Relaxed structures from a DFT study of O at the Σ5 (210)[001] symmetric tilt grain boundary in bcc Mo

They can include metastable forms and reference structures, such as a clean host or a free molecule. Learned potentials proposed many of the starting structures, and made any amorphous part.

A periodic cell (145 Mo and 1 O atoms), relaxed in r2SCAN with the first 21 atoms held:
146
Lattice="12.6031 0 0 0 7.0453 0 0 0 26.1918" pbc="T T T"
Mo 9.452 1.679 0
Mo 4.401 1.765 0.131
Mo 6.965 1.769 0.29
Mo 2.405 4.184 1.033
Mo 5.536 4.225 1.046
Mo 8.645 4.182 1.039
Mo 11.814 4.15 1.012
Mo 0.781 6.439 1.406
Mo 10.29 6.401 1.434
Mo 7.126 6.347 1.508
Mo 3.927 6.376 1.476
Mo 11.779 6.347 24.684
Mo 2.375 6.376 24.716
Mo 5.52 6.439 24.786
Mo 8.614 6.401 24.758
Mo 0.765 4.225 25.146
Mo 3.897 4.184 25.158
Mo 7.091 4.15 25.18
Mo 10.26 4.182 25.152
Mo 11.94 1.769 25.902
Mo 1.901 1.765 26.061
Mo 11.783 1.421 2.291
Mo 2.389 1.409 2.375
Mo 5.499 1.386 2.488
Mo 8.631 1.391 2.464
Mo 0.774 3.529 3.045
Mo 3.937 3.533 3.078
Mo 7.06 3.525 3.096
Mo 10.207 3.529 3.058
Mo 8.63 5.648 3.739
Mo 2.318 5.662 3.711
Mo 11.777 5.663 3.69
Mo 5.473 5.652 3.751
Mo 0.735 0.691 4.424
Mo 10.204 0.685 4.445
Mo 3.882 0.691 4.455
Mo 7.046 0.688 4.475
Mo 11.753 2.825 5.145
Mo 2.295 2.831 5.157
Mo 5.448 2.832 5.203
Mo 8.605 2.824 5.193
Mo 0.714 4.934 5.849
Mo 3.862 4.938 5.86
Mo 7.021 4.934 5.878
Mo 10.173 4.929 5.858
Mo 2.27 7.041 6.557
Mo 5.424 7.039 6.59
Mo 8.588 7.033 6.588
Mo 11.73 7.037 6.556
Mo 0.689 2.095 7.264
Mo 3.837 2.1 7.277
Mo 6.995 2.094 7.289
Mo 10.148 2.092 7.282
Mo 2.244 4.213 7.966
Mo 5.398 4.21 7.986
Mo 8.553 4.206 7.985
Mo 11.7 4.213 7.963
Mo 0.662 6.339 8.704
Mo 3.816 6.342 8.694
Mo 6.972 6.339 8.708
Mo 10.124 6.337 8.721
Mo 2.236 1.367 9.403
Mo 5.386 1.366 9.425
Mo 8.534 1.352 9.43
Mo 11.688 1.361 9.406
Mo 0.647 3.523 10.043
Mo 3.789 3.517 10.05
Mo 6.94 3.502 10.057
Mo 10.105 3.505 10.061
Mo 2.14 5.641 10.789
Mo 5.287 5.638 10.791
Mo 8.4 5.619 10.809
Mo 11.597 5.621 10.776
Mo 0.742 0.712 11.597
Mo 10.171 0.638 11.746
Mo 3.884 0.655 11.667
Mo 7.022 0.656 11.687
Mo 11.72 2.808 12.035
Mo 2.264 2.834 12.051
Mo 5.407 2.855 12.056
Mo 8.57 2.86 12.061
Mo 0.295 5.134 12.956
Mo 3.212 5.196 13.087
O 11.002 6.168 13.111
Mo 6.109 5.216 13.161
Mo 9.075 5.172 13.253
Mo 10.334 2.837 14.146
Mo 0.892 2.855 14.135
Mo 4.052 2.855 14.143
Mo 7.183 2.852 14.138
Mo 11.876 0.649 14.445
Mo 2.438 0.673 14.527
Mo 5.576 0.678 14.555
Mo 8.705 0.737 14.595
Mo 1.053 5.64 15.381
Mo 10.453 5.637 15.396
Mo 4.157 5.663 15.418
Mo 7.301 5.666 15.411
Mo 2.513 3.523 16.139
Mo 8.795 3.544 16.142
Mo 11.947 3.529 16.114
Mo 5.654 3.539 16.152
Mo 0.915 1.374 16.763
Mo 4.06 1.39 16.793
Mo 7.205 1.391 16.799
Mo 10.362 1.382 16.768
Mo 2.478 6.355 17.494
Mo 5.63 6.359 17.515
Mo 8.783 6.358 17.481
Mo 11.93 6.356 17.455
Mo 0.902 4.227 18.199
Mo 4.056 4.231 18.23
Mo 7.203 4.233 18.236
Mo 10.353 4.231 18.204
Mo 2.461 2.11 18.912
Mo 5.608 2.116 18.931
Mo 8.754 2.111 18.919
Mo 11.907 2.107 18.892
Mo 0.875 0.006 19.6
Mo 4.03 0.008 19.633
Mo 10.319 0.005 19.604
Mo 7.17 0.01 19.65
Mo 2.438 4.947 20.33
Mo 8.734 4.947 20.332
Mo 11.886 4.948 20.309
Mo 5.588 4.943 20.356
Mo 0.847 2.842 20.985
Mo 4.001 2.84 21.034
Mo 10.296 2.84 20.999
Mo 7.148 2.842 21.053
Mo 2.417 0.698 21.735
Mo 11.859 0.697 21.715
Mo 5.563 0.699 21.769
Mo 8.7 0.698 21.751
Mo 0.829 5.658 22.44
Mo 3.983 5.67 22.48
Mo 7.128 5.673 22.51
Mo 10.277 5.658 22.452
Mo 2.366 3.54 23.112
Mo 5.529 3.531 23.148
Mo 8.701 3.537 23.132
Mo 11.849 3.533 23.093
Mo 0.801 1.392 23.702
Mo 10.273 1.398 23.729
Mo 3.908 1.412 23.816
Mo 7.118 1.426 23.904

A periodic cell (146 Mo and 1 O atoms), relaxed in r2SCAN with the first 21 atoms held:
147
Lattice="12.6031 0 0 0 7.0453 0 0 0 26.1918" pbc="T T T"
Mo 9.452 1.679 0
Mo 4.401 1.765 0.131
Mo 6.965 1.769 0.29
Mo 2.405 4.184 1.033
Mo 5.536 4.225 1.046
Mo 8.645 4.182 1.039
Mo 11.814 4.15 1.012
Mo 0.781 6.439 1.406
Mo 10.29 6.401 1.434
Mo 7.126 6.347 1.508
Mo 3.927 6.376 1.476
Mo 11.779 6.347 24.684
Mo 2.375 6.376 24.716
Mo 5.52 6.439 24.786
Mo 8.614 6.401 24.758
Mo 0.765 4.225 25.146
Mo 3.897 4.184 25.158
Mo 7.091 4.15 25.18
Mo 10.26 4.182 25.152
Mo 11.94 1.769 25.902
Mo 1.901 1.765 26.061
Mo 11.823 1.424 2.279
Mo 2.432 1.408 2.362
Mo 8.673 1.394 2.45
Mo 5.54 1.387 2.474
Mo 0.818 3.527 3.023
Mo 10.25 3.532 3.046
Mo 3.983 3.535 3.06
Mo 7.106 3.528 3.087
Mo 2.385 5.666 3.685
Mo 5.543 5.66 3.73
Mo 8.697 5.658 3.723
Mo 11.841 5.671 3.663
Mo 0.809 0.699 4.4
Mo 3.959 0.698 4.433
Mo 10.275 0.699 4.43
Mo 7.121 0.699 4.46
Mo 2.388 2.834 5.119
Mo 11.84 2.836 5.119
Mo 5.545 2.841 5.173
Mo 8.696 2.835 5.175
Mo 0.814 4.937 5.803
Mo 3.971 4.945 5.824
Mo 10.274 4.939 5.826
Mo 7.127 4.945 5.851
Mo 2.392 0.004 6.509
Mo 11.846 0.002 6.506
Mo 5.554 0.009 6.556
Mo 8.706 7.045 6.565
Mo 0.813 2.109 7.227
Mo 3.971 2.115 7.242
Mo 7.132 2.118 7.271
Mo 10.28 2.116 7.259
Mo 2.402 4.218 7.883
Mo 5.558 4.225 7.942
Mo 11.853 4.226 7.922
Mo 8.702 4.22 7.969
Mo 0.833 6.346 8.605
Mo 3.987 6.367 8.624
Mo 10.253 6.351 8.642
Mo 7.133 6.362 8.669
Mo 2.408 1.395 9.343
Mo 11.849 1.389 9.323
Mo 5.562 1.406 9.383
Mo 8.708 1.37 9.425
Mo 0.843 3.536 9.991
Mo 3.961 3.533 10.001
Mo 10.272 3.564 10.031
Mo 7.117 3.53 10.051
Mo 2.413 5.647 10.577
Mo 5.529 5.657 10.671
Mo 11.893 5.667 10.693
Mo 8.723 5.612 10.838
O 11.817 0.711 11.31
Mo 7.199 0.634 11.645
Mo 4.044 0.734 11.577
Mo 1.119 0.497 12.025
Mo 11.875 2.7 11.964
Mo 2.415 2.83 12.029
Mo 5.51 2.941 12.062
Mo 8.681 2.876 12.066
Mo 10.034 0.379 12.281
Mo 1.101 5.144 12.931
Mo 3.651 5.385 12.862
Mo 11.18 5.05 13.213
Mo 6.126 5.415 13.159
Mo 8.637 5.192 13.456
Mo 0.71 2.818 14.115
Mo 3.95 2.946 14.112
Mo 7.079 2.87 14.141
Mo 10.18 2.78 14.158
Mo 2.343 0.622 14.488
Mo 5.436 0.691 14.576
Mo 8.576 0.718 14.629
Mo 11.794 0.646 14.681
Mo 0.675 5.62 15.443
Mo 3.932 5.638 15.433
Mo 7.033 5.665 15.591
Mo 10.175 5.67 15.552
Mo 2.311 3.515 16.121
Mo 5.489 3.527 16.17
Mo 8.619 3.517 16.204
Mo 11.743 3.512 16.166
Mo 0.75 1.381 16.796
Mo 3.895 1.393 16.789
Mo 7.039 1.403 16.853
Mo 10.199 1.39 16.853
Mo 2.326 6.352 17.506
Mo 11.783 6.341 17.553
Mo 5.459 6.357 17.556
Mo 8.616 6.356 17.58
Mo 0.753 4.214 18.224
Mo 3.898 4.22 18.244
Mo 7.043 4.22 18.302
Mo 10.199 4.218 18.277
Mo 2.331 2.112 18.919
Mo 5.47 2.115 18.948
Mo 11.781 2.106 18.939
Mo 8.616 2.109 18.973
Mo 3.902 0.004 19.643
Mo 0.761 7.043 19.622
Mo 7.042 0.004 19.69
Mo 10.2 7.045 19.665
Mo 2.335 4.942 20.344
Mo 5.474 4.937 20.382
Mo 8.625 4.939 20.385
Mo 11.785 4.939 20.353
Mo 0.761 2.834 21.006
Mo 3.905 2.834 21.047
Mo 10.203 2.834 21.044
Mo 7.049 2.832 21.088
Mo 2.343 0.697 21.747
Mo 11.786 0.692 21.74
Mo 5.481 0.699 21.786
Mo 8.619 0.691 21.784
Mo 0.766 5.654 22.455
Mo 3.912 5.664 22.488
Mo 7.054 5.67 22.532
Mo 10.21 5.655 22.486
Mo 2.323 3.537 23.123
Mo 11.807 3.525 23.112
Mo 5.48 3.529 23.164
Mo 8.654 3.527 23.157
Mo 0.764 1.385 23.714
Mo 10.234 1.395 23.748
Mo 3.865 1.407 23.819
Mo 7.071 1.421 23.918

A periodic cell (146 Mo and 1 O atoms), relaxed in r2SCAN with the first 21 atoms held:
147
Lattice="12.6031 0 0 0 7.0453 0 0 0 26.1918" pbc="T T T"
Mo 9.452 1.679 0
Mo 4.401 1.765 0.131
Mo 6.965 1.769 0.29
Mo 2.405 4.184 1.033
Mo 5.536 4.225 1.046
Mo 8.645 4.182 1.039
Mo 11.814 4.15 1.012
Mo 0.781 6.439 1.406
Mo 10.29 6.401 1.434
Mo 7.126 6.347 1.508
Mo 3.927 6.376 1.476
Mo 11.779 6.347 24.684
Mo 2.375 6.376 24.716
Mo 5.52 6.439 24.786
Mo 8.614 6.401 24.758
Mo 0.765 4.225 25.146
Mo 3.897 4.184 25.158
Mo 7.091 4.15 25.18
Mo 10.26 4.182 25.152
Mo 11.94 1.769 25.902
Mo 1.901 1.765 26.061
Mo 11.825 1.416 2.271
Mo 2.436 1.406 2.364
Mo 8.668 1.388 2.447
Mo 5.538 1.383 2.48
Mo 0.819 3.522 3.021
Mo 10.247 3.52 3.033
Mo 3.984 3.531 3.066
Mo 7.102 3.523 3.087
Mo 8.691 5.649 3.718
Mo 2.391 5.661 3.692
Mo 5.539 5.651 3.738
Mo 11.845 5.661 3.652
Mo 0.814 0.689 4.394
Mo 3.961 0.691 4.445
Mo 10.275 0.683 4.413
Mo 7.115 0.688 4.461
Mo 2.394 2.826 5.129
Mo 11.845 2.824 5.095
Mo 5.542 2.831 5.191
Mo 8.691 2.822 5.16
Mo 0.821 4.93 5.8
Mo 3.97 4.935 5.841
Mo 10.272 4.926 5.807
Mo 7.119 4.936 5.856
Mo 2.398 7.042 6.525
Mo 11.85 7.037 6.488
Mo 5.542 7.04 6.576
Mo 8.697 7.033 6.55
Mo 0.821 2.099 7.217
Mo 10.275 2.095 7.227
Mo 3.968 2.104 7.262
Mo 7.115 2.103 7.271
Mo 2.399 4.205 7.912
Mo 8.7 4.203 7.94
Mo 11.855 4.205 7.873
Mo 5.545 4.208 7.976
Mo 0.831 6.342 8.612
Mo 10.28 6.333 8.62
Mo 3.979 6.34 8.667
Mo 7.119 6.336 8.684
Mo 11.866 1.38 9.31
Mo 2.4 1.387 9.366
Mo 5.541 1.362 9.416
Mo 8.702 1.368 9.364
Mo 0.806 3.503 9.994
Mo 3.956 3.499 10.047
Mo 10.29 3.49 10.012
Mo 7.133 3.495 10.066
Mo 2.371 5.634 10.641
Mo 11.872 5.639 10.586
Mo 8.775 5.59 10.671
Mo 5.522 5.591 10.82
Mo 10.398 0.631 11.519
Mo 6.961 0.592 11.633
Mo 0.868 0.683 11.597
Mo 3.987 0.627 11.679
Mo 8.724 2.843 12.03
Mo 11.847 2.807 12.042
Mo 2.344 2.888 12.06
Mo 5.519 2.88 12.092
O 8.705 0.873 12.648
Mo 0.593 5.294 12.825
Mo 10.625 5.218 12.92
Mo 3.079 5.397 13.116
Mo 8.111 5.135 13.191
Mo 5.573 5.3 13.405
Mo 0.8 2.904 14.115
Mo 3.939 2.883 14.142
Mo 7.022 2.881 14.202
Mo 10.237 2.901 14.187
Mo 11.832 0.614 14.529
Mo 2.303 0.668 14.538
Mo 5.441 0.718 14.645
Mo 8.657 0.659 14.711
Mo 0.784 5.644 15.395
Mo 10.144 5.67 15.439
Mo 3.916 5.677 15.566
Mo 7.047 5.698 15.586
Mo 11.783 3.541 16.13
Mo 2.35 3.534 16.153
Mo 5.487 3.542 16.203
Mo 8.614 3.534 16.188
Mo 0.753 1.399 16.78
Mo 3.905 1.414 16.84
Mo 10.201 1.396 16.815
Mo 7.059 1.413 16.872
Mo 2.324 6.37 17.533
Mo 11.787 6.365 17.511
Mo 5.484 6.368 17.584
Mo 8.64 6.357 17.579
Mo 0.762 4.231 18.223
Mo 10.214 4.231 18.244
Mo 3.907 4.234 18.289
Mo 7.059 4.23 18.308
Mo 2.334 2.124 18.933
Mo 11.791 2.127 18.92
Mo 5.482 2.122 18.975
Mo 8.636 2.119 18.961
Mo 0.759 0.014 19.617
Mo 10.211 0.012 19.64
Mo 3.908 0.016 19.671
Mo 7.061 0.013 19.699
Mo 11.789 4.954 20.338
Mo 5.488 4.947 20.396
Mo 8.639 4.944 20.384
Mo 2.336 4.953 20.354
Mo 0.76 2.844 21.002
Mo 10.213 2.842 21.029
Mo 3.909 2.842 21.064
Mo 7.06 2.84 21.095
Mo 11.791 0.703 21.733
Mo 2.343 0.703 21.751
Mo 5.489 0.702 21.799
Mo 8.631 0.699 21.777
Mo 0.765 5.661 22.453
Mo 3.916 5.67 22.501
Mo 7.063 5.675 22.538
Mo 10.215 5.663 22.475
Mo 2.323 3.539 23.127
Mo 11.808 3.533 23.105
Mo 5.487 3.53 23.17
Mo 8.661 3.532 23.155
Mo 0.762 1.39 23.712
Mo 10.237 1.399 23.744
Mo 3.865 1.411 23.825
Mo 7.08 1.425 23.922

A periodic cell (146 Mo and 1 O atoms), relaxed in r2SCAN with the first 21 atoms held:
147
Lattice="12.6031 0 0 0 7.0453 0 0 0 26.1918" pbc="T T T"
Mo 9.452 1.679 0
Mo 4.401 1.765 0.131
Mo 6.965 1.769 0.29
Mo 2.405 4.184 1.033
Mo 5.536 4.225 1.046
Mo 8.645 4.182 1.039
Mo 11.814 4.15 1.012
Mo 0.781 6.439 1.406
Mo 10.29 6.401 1.434
Mo 7.126 6.347 1.508
Mo 3.927 6.376 1.476
Mo 11.779 6.347 24.684
Mo 2.375 6.376 24.716
Mo 5.52 6.439 24.786
Mo 8.614 6.401 24.758
Mo 0.765 4.225 25.146
Mo 3.897 4.184 25.158
Mo 7.091 4.15 25.18
Mo 10.26 4.182 25.152
Mo 11.94 1.769 25.902
Mo 1.901 1.765 26.061
Mo 11.822 1.417 2.273
Mo 2.431 1.404 2.363
Mo 8.668 1.39 2.449
Mo 5.537 1.385 2.478
Mo 0.815 3.521 3.021
Mo 10.246 3.523 3.039
Mo 3.98 3.532 3.063
Mo 7.101 3.525 3.086
Mo 2.385 5.66 3.689
Mo 5.538 5.652 3.735
Mo 8.689 5.651 3.721
Mo 11.84 5.662 3.659
Mo 0.807 0.688 4.395
Mo 3.956 0.691 4.438
Mo 10.272 0.685 4.42
Mo 7.114 0.69 4.46
Mo 2.385 2.826 5.123
Mo 11.837 2.824 5.105
Mo 5.54 2.832 5.186
Mo 8.69 2.825 5.167
Mo 0.812 4.929 5.799
Mo 3.965 4.938 5.834
Mo 10.265 4.928 5.82
Mo 7.117 4.937 5.856
Mo 2.389 7.04 6.514
Mo 11.838 7.035 6.502
Mo 5.542 7.042 6.568
Mo 8.692 7.037 6.558
Mo 0.813 2.098 7.215
Mo 3.964 2.106 7.248
Mo 10.261 2.099 7.242
Mo 7.113 2.105 7.271
Mo 2.391 4.207 7.896
Mo 11.841 4.203 7.897
Mo 5.545 4.209 7.963
Mo 8.691 4.204 7.95
Mo 0.818 6.337 8.612
Mo 3.985 6.346 8.65
Mo 10.255 6.333 8.647
Mo 7.114 6.34 8.685
Mo 2.407 1.383 9.336
Mo 11.84 1.371 9.325
Mo 5.546 1.38 9.408
Mo 8.679 1.368 9.39
Mo 0.803 3.489 10.002
Mo 3.949 3.503 10.032
Mo 10.285 3.483 10.038
Mo 7.115 3.505 10.057
Mo 2.405 5.629 10.6
Mo 11.861 5.627 10.605
Mo 8.726 5.604 10.744
Mo 5.513 5.617 10.784
Mo 1 0.654 11.517
Mo 10.085 0.632 11.585
Mo 7.08 0.596 11.706
Mo 4.021 0.654 11.673
Mo 11.843 2.815 12.019
Mo 2.36 2.865 12.057
Mo 5.505 2.911 12.079
Mo 8.682 2.862 12.075
O 11.859 0.846 12.584
Mo 0.769 5.212 12.761
Mo 10.848 5.146 13.025
Mo 3.261 5.405 13.054
Mo 5.739 5.308 13.344
Mo 8.326 5.306 13.284
Mo 3.965 2.899 14.136
Mo 7.059 2.847 14.152
Mo 0.822 2.938 14.171
Mo 10.136 2.885 14.193
Mo 11.797 0.625 14.641
Mo 2.333 0.662 14.561
Mo 5.46 0.713 14.584
Mo 8.618 0.694 14.623
Mo 0.742 5.657 15.36
Mo 3.94 5.67 15.533
Mo 10.164 5.679 15.504
Mo 7.061 5.68 15.592
Mo 2.352 3.546 16.146
Mo 5.501 3.536 16.191
Mo 8.613 3.537 16.193
Mo 11.775 3.542 16.15
Mo 0.749 1.39 16.781
Mo 3.908 1.408 16.826
Mo 10.212 1.4 16.837
Mo 7.057 1.41 16.857
Mo 2.33 6.369 17.528
Mo 11.792 6.359 17.54
Mo 5.483 6.366 17.569
Mo 8.639 6.366 17.569
Mo 0.764 4.231 18.218
Mo 3.915 4.231 18.273
Mo 7.058 4.227 18.311
Mo 10.211 4.231 18.26
Mo 2.341 2.128 18.929
Mo 11.789 2.122 18.927
Mo 5.485 2.117 18.966
Mo 8.634 2.12 18.962
Mo 0.766 0.012 19.617
Mo 3.911 0.015 19.663
Mo 7.059 0.012 19.694
Mo 10.211 0.011 19.653
Mo 11.792 4.948 20.346
Mo 5.488 4.945 20.387
Mo 8.639 4.946 20.382
Mo 2.34 4.954 20.354
Mo 0.764 2.845 21.004
Mo 10.213 2.841 21.035
Mo 3.911 2.842 21.056
Mo 7.059 2.839 21.092
Mo 11.793 0.701 21.734
Mo 2.346 0.704 21.75
Mo 5.49 0.7 21.794
Mo 8.629 0.698 21.78
Mo 0.767 5.662 22.455
Mo 3.916 5.669 22.497
Mo 7.063 5.673 22.536
Mo 10.216 5.662 22.479
Mo 2.324 3.54 23.125
Mo 11.809 3.53 23.109
Mo 5.485 3.53 23.166
Mo 8.66 3.531 23.155
Mo 0.765 1.389 23.714
Mo 10.238 1.399 23.745
Mo 3.865 1.41 23.823
Mo 7.076 1.424 23.921

A periodic cell (146 Mo and 1 O atoms), relaxed in r2SCAN with the first 21 atoms held:
147
Lattice="12.6031 0 0 0 7.0453 0 0 0 26.1918" pbc="T T T"
Mo 9.452 1.679 0
Mo 4.401 1.765 0.131
Mo 6.965 1.769 0.29
Mo 2.405 4.184 1.033
Mo 5.536 4.225 1.046
Mo 8.645 4.182 1.039
Mo 11.814 4.15 1.012
Mo 0.781 6.439 1.406
Mo 10.29 6.401 1.434
Mo 7.126 6.347 1.508
Mo 3.927 6.376 1.476
Mo 11.779 6.347 24.684
Mo 2.375 6.376 24.716
Mo 5.52 6.439 24.786
Mo 8.614 6.401 24.758
Mo 0.765 4.225 25.146
Mo 3.897 4.184 25.158
Mo 7.091 4.15 25.18
Mo 10.26 4.182 25.152
Mo 11.94 1.769 25.902
Mo 1.901 1.765 26.061
Mo 11.808 1.421 2.275
Mo 2.419 1.405 2.361
Mo 5.527 1.382 2.476
Mo 8.658 1.39 2.45
Mo 0.803 3.523 3.022
Mo 10.233 3.526 3.044
Mo 3.97 3.529 3.058
Mo 7.089 3.524 3.086
Mo 2.365 5.66 3.683
Mo 5.522 5.651 3.732
Mo 8.673 5.652 3.723
Mo 11.819 5.666 3.661
Mo 0.784 0.691 4.394
Mo 3.935 0.69 4.432
Mo 10.25 0.688 4.427
Mo 7.097 0.69 4.46
Mo 2.357 2.828 5.116
Mo 11.809 2.828 5.109
Mo 5.516 2.829 5.178
Mo 8.666 2.828 5.174
Mo 0.778 4.933 5.8
Mo 3.935 4.935 5.822
Mo 10.236 4.931 5.827
Mo 7.091 4.937 5.855
Mo 11.802 0 6.507
Mo 2.349 7.041 6.505
Mo 5.513 7.038 6.559
Mo 8.667 7.039 6.568
Mo 0.773 2.103 7.219
Mo 3.925 2.101 7.237
Mo 7.088 2.105 7.27
Mo 10.232 2.105 7.253
Mo 2.344 4.209 7.883
Mo 5.506 4.207 7.949
Mo 11.801 4.208 7.903
Mo 8.661 4.208 7.966
Mo 0.761 6.346 8.613
Mo 3.92 6.34 8.629
Mo 7.083 6.337 8.683
Mo 10.221 6.342 8.659
Mo 2.328 1.385 9.32
Mo 5.495 1.373 9.369
Mo 8.656 1.365 9.408
Mo 11.794 1.39 9.358
Mo 0.781 3.506 9.997
Mo 3.901 3.495 10.019
Mo 10.237 3.501 10.039
Mo 7.064 3.498 10.066
Mo 2.321 5.643 10.588
Mo 11.822 5.639 10.641
Mo 5.425 5.594 10.675
Mo 8.68 5.592 10.81
Mo 3.795 0.637 11.526
Mo 7.227 0.592 11.627
Mo 0.718 0.687 11.6
Mo 10.201 0.63 11.671
Mo 2.34 2.817 12.046
Mo 5.464 2.851 12.033
Mo 8.669 2.885 12.092
Mo 11.84 2.889 12.059
O 5.49 0.881 12.654
Mo 0.991 5.296 12.827
Mo 3.562 5.234 12.922
Mo 11.106 5.394 13.114
Mo 6.066 5.15 13.199
Mo 8.605 5.304 13.399
Mo 0.771 2.904 14.117
Mo 10.235 2.882 14.14
Mo 3.935 2.913 14.188
Mo 7.153 2.888 14.199
Mo 2.341 0.619 14.531
Mo 11.869 0.671 14.532
Mo 8.727 0.718 14.641
Mo 5.51 0.67 14.719
Mo 0.784 5.647 15.394
Mo 4.021 5.677 15.447
Mo 7.118 5.701 15.586
Mo 10.251 5.677 15.561
Mo 2.38 3.542 16.135
Mo 5.546 3.538 16.192
Mo 8.673 3.547 16.199
Mo 11.814 3.537 16.151
Mo 0.806 1.401 16.782
Mo 3.958 1.402 16.823
Mo 10.256 1.417 16.832
Mo 7.097 1.415 16.87
Mo 2.376 6.367 17.517
Mo 11.84 6.373 17.525
Mo 5.519 6.36 17.586
Mo 8.676 6.372 17.577
Mo 0.799 4.235 18.223
Mo 3.947 4.233 18.255
Mo 7.098 4.233 18.309
Mo 10.254 4.236 18.277
Mo 2.365 2.131 18.927
Mo 11.822 2.124 18.928
Mo 5.515 2.123 18.966
Mo 8.669 2.124 18.968
Mo 0.8 0.018 19.618
Mo 3.942 0.016 19.655
Mo 7.085 0.017 19.699
Mo 10.244 0.016 19.656
Mo 11.823 4.955 20.341
Mo 5.514 4.945 20.394
Mo 2.369 4.957 20.351
Mo 8.665 4.951 20.385
Mo 0.789 2.848 21.002
Mo 10.238 2.844 21.039
Mo 3.934 2.844 21.054
Mo 7.083 2.842 21.094
Mo 2.366 0.706 21.748
Mo 11.812 0.703 21.735
Mo 5.508 0.704 21.793
Mo 8.649 0.701 21.783
Mo 0.787 5.664 22.455
Mo 3.934 5.673 22.495
Mo 7.079 5.676 22.538
Mo 10.233 5.664 22.481
Mo 2.336 3.543 23.124
Mo 11.821 3.534 23.108
Mo 5.495 3.532 23.168
Mo 8.669 3.533 23.155
Mo 0.776 1.393 23.712
Mo 10.248 1.401 23.745
Mo 3.876 1.411 23.824
Mo 7.085 1.426 23.921

A periodic cell (146 Mo and 1 O atoms), relaxed in r2SCAN with the first 21 atoms held:
147
Lattice="12.6031 0 0 0 7.0453 0 0 0 26.1918" pbc="T T T"
Mo 9.452 1.679 0
Mo 4.401 1.765 0.131
Mo 6.965 1.769 0.29
Mo 2.405 4.184 1.033
Mo 5.536 4.225 1.046
Mo 8.645 4.182 1.039
Mo 11.814 4.15 1.012
Mo 0.781 6.439 1.406
Mo 10.29 6.401 1.434
Mo 7.126 6.347 1.508
Mo 3.927 6.376 1.476
Mo 11.779 6.347 24.684
Mo 2.375 6.376 24.716
Mo 5.52 6.439 24.786
Mo 8.614 6.401 24.758
Mo 0.765 4.225 25.146
Mo 3.897 4.184 25.158
Mo 7.091 4.15 25.18
Mo 10.26 4.182 25.152
Mo 11.94 1.769 25.902
Mo 1.901 1.765 26.061
Mo 11.807 1.42 2.277
Mo 2.42 1.408 2.362
Mo 5.525 1.385 2.478
Mo 8.654 1.394 2.452
Mo 0.802 3.525 3.021
Mo 10.231 3.529 3.04
Mo 3.968 3.533 3.061
Mo 7.087 3.529 3.087
Mo 2.364 5.664 3.684
Mo 5.518 5.655 3.737
Mo 8.669 5.656 3.724
Mo 11.818 5.669 3.66
Mo 0.781 0.695 4.391
Mo 3.932 0.694 4.436
Mo 10.246 0.695 4.423
Mo 7.092 0.694 4.46
Mo 2.355 2.833 5.121
Mo 11.807 2.832 5.105
Mo 5.512 2.835 5.186
Mo 8.659 2.834 5.171
Mo 0.777 4.938 5.797
Mo 3.931 4.939 5.828
Mo 10.229 4.937 5.819
Mo 7.084 4.942 5.86
Mo 2.349 0 6.512
Mo 11.799 0.004 6.502
Mo 8.654 0.003 6.565
Mo 5.504 7.043 6.569
Mo 0.765 2.109 7.212
Mo 3.923 2.107 7.246
Mo 7.076 2.111 7.279
Mo 10.221 2.115 7.251
Mo 2.342 4.216 7.902
Mo 11.793 4.221 7.892
Mo 5.497 4.214 7.968
Mo 8.645 4.22 7.96
Mo 3.923 6.34 8.633
Mo 0.758 6.355 8.606
Mo 10.206 6.357 8.642
Mo 7.069 6.352 8.692
Mo 2.339 1.389 9.331
Mo 11.784 1.403 9.337
Mo 5.492 1.38 9.395
Mo 8.639 1.393 9.412
Mo 0.757 3.516 9.983
Mo 3.879 3.511 10.021
Mo 10.23 3.528 10.027
Mo 7.05 3.516 10.075
Mo 2.312 5.667 10.63
Mo 11.776 5.667 10.605
Mo 5.413 5.619 10.747
Mo 8.672 5.638 10.766
Mo 3.925 0.646 11.506
Mo 0.715 0.719 11.56
Mo 10.173 0.685 11.617
Mo 7.077 0.622 11.706
Mo 2.31 2.782 12.034
Mo 5.442 2.817 12.075
Mo 8.683 2.941 12.083
Mo 11.813 2.865 12.05
Mo 0.772 5.193 12.731
Mo 3.308 5.06 12.974
Mo 10.861 5.393 13.039
Mo 5.831 5.138 13.26
Mo 8.382 5.376 13.337
Mo 2.155 0.383 13.919
Mo 0.794 2.878 14.124
Mo 10.23 2.932 14.134
Mo 5.842 0.492 14.155
Mo 3.994 2.7 14.223
Mo 7.136 2.825 14.164
Mo 11.915 0.631 14.545
Mo 8.757 0.73 14.625
O 3.942 0.711 14.879
Mo 0.828 5.612 15.348
Mo 4.009 5.663 15.496
Mo 10.241 5.655 15.525
Mo 7.129 5.644 15.619
Mo 11.827 3.528 16.142
Mo 5.559 3.534 16.201
Mo 8.675 3.529 16.198
Mo 2.382 3.563 16.151
Mo 0.811 1.37 16.759
Mo 10.27 1.402 16.817
Mo 3.957 1.389 16.862
Mo 7.119 1.393 16.857
Mo 2.357 6.353 17.538
Mo 11.837 6.36 17.522
Mo 5.545 6.345 17.587
Mo 8.694 6.362 17.578
Mo 0.802 4.221 18.214
Mo 3.957 4.225 18.259
Mo 7.11 4.215 18.319
Mo 10.261 4.223 18.259
Mo 2.38 2.118 18.923
Mo 11.831 2.117 18.922
Mo 5.52 2.107 18.965
Mo 8.675 2.111 18.961
Mo 0.801 0.001 19.617
Mo 10.251 0.006 19.646
Mo 3.95 0 19.668
Mo 7.099 0.003 19.7
Mo 11.825 4.944 20.34
Mo 2.373 4.944 20.351
Mo 5.519 4.935 20.39
Mo 8.673 4.938 20.382
Mo 0.79 2.838 21.001
Mo 10.242 2.836 21.037
Mo 3.937 2.835 21.052
Mo 7.088 2.832 21.095
Mo 2.365 0.701 21.744
Mo 11.815 0.698 21.732
Mo 5.512 0.696 21.792
Mo 8.652 0.694 21.778
Mo 0.789 5.657 22.454
Mo 3.935 5.665 22.498
Mo 7.081 5.669 22.537
Mo 10.237 5.659 22.478
Mo 2.337 3.536 23.124
Mo 11.824 3.528 23.105
Mo 5.499 3.526 23.169
Mo 8.672 3.529 23.154
Mo 0.776 1.386 23.713
Mo 10.248 1.394 23.747
Mo 3.879 1.409 23.823
Mo 7.09 1.421 23.921
